Relaxed point defects in CdZn3Te4 (P-43m)

Each is one defect in a periodic cell, named by the atoms that it adds and removes. Nearby atoms may have rearranged, and its site needn't be the most stable one. Unless it was free, the lattice is the bulk crystal's, which may come from another functional.

One interstitial Ne atom (Cd8NeTe32Zn24), relaxed in r2SCAN+rVV10 with the lattice free:
65
Lattice="12.4017 -0.0051 0.0051 -0.0051 12.4017 -0.0051 12.4017 12.3916 12.4017" pbc="T T T"
Ne 1.531 4.688 1.507
Te 7.827 1.609 1.601
Te 4.643 4.589 1.607
Te 10.783 4.6 1.595
Te 1.614 7.838 1.59
Te 7.821 7.818 1.598
Te 4.605 10.794 1.596
Te 10.798 10.795 1.598
Te 1.625 13.978 1.602
Zn 6.231 3.097 3.098
Zn 3.151 6.234 3.127
Zn 9.306 6.203 3.086
Zn 6.221 9.314 3.081
Zn 12.413 9.31 3.086
Zn 3.117 12.39 3.093
Zn 9.302 12.395 3.081
Zn 12.381 15.465 3.127
Te 7.827 4.595 4.587
Te 4.619 7.842 4.595
Te 10.802 7.813 4.574
Te 7.821 10.794 4.581
Te 14.021 10.789 4.587
Te 4.6 14.016 4.576
Te 10.773 13.997 4.595
Te 14.027 16.985 4.62
Cd 6.211 6.201 6.188
Cd 12.407 6.208 6.196
Zn 9.314 9.301 6.184
Zn 15.506 9.309 6.202
Cd 6.208 12.408 6.185
Cd 12.415 12.404 6.188
Zn 9.302 15.511 6.197
Zn 15.518 15.494 6.207
Te 7.815 7.818 7.792
Te 14.023 7.813 7.803
Te 10.798 10.8 7.792
Te 17.006 10.789 7.803
Te 7.821 14.011 7.798
Te 14.021 14.006 7.804
Te 10.798 16.995 7.797
Te 17.007 16.992 7.804
Zn 12.419 9.321 9.271
Zn 18.61 9.296 9.296
Zn 9.314 12.408 9.291
Zn 15.506 12.39 9.283
Zn 12.413 15.506 9.282
Zn 18.623 15.506 9.283
Zn 9.29 18.599 9.266
Zn 15.506 18.599 9.282
Te 10.752 20.26 10.729
Te 14.023 10.79 10.779
Te 20.217 10.795 10.779
Te 10.802 14.018 10.779
Te 17.021 13.992 10.755
Te 14.015 16.997 10.76
Te 20.223 16.99 10.779
Te 16.994 20.21 10.779
Cd 12.34 18.672 12.317
Cd 12.407 12.397 12.384
Cd 18.613 12.399 12.397
Zn 15.553 15.46 12.363
Zn 21.707 15.501 12.395
Cd 18.616 18.605 12.384
Zn 15.506 21.707 12.39
Zn 21.691 21.718 12.395
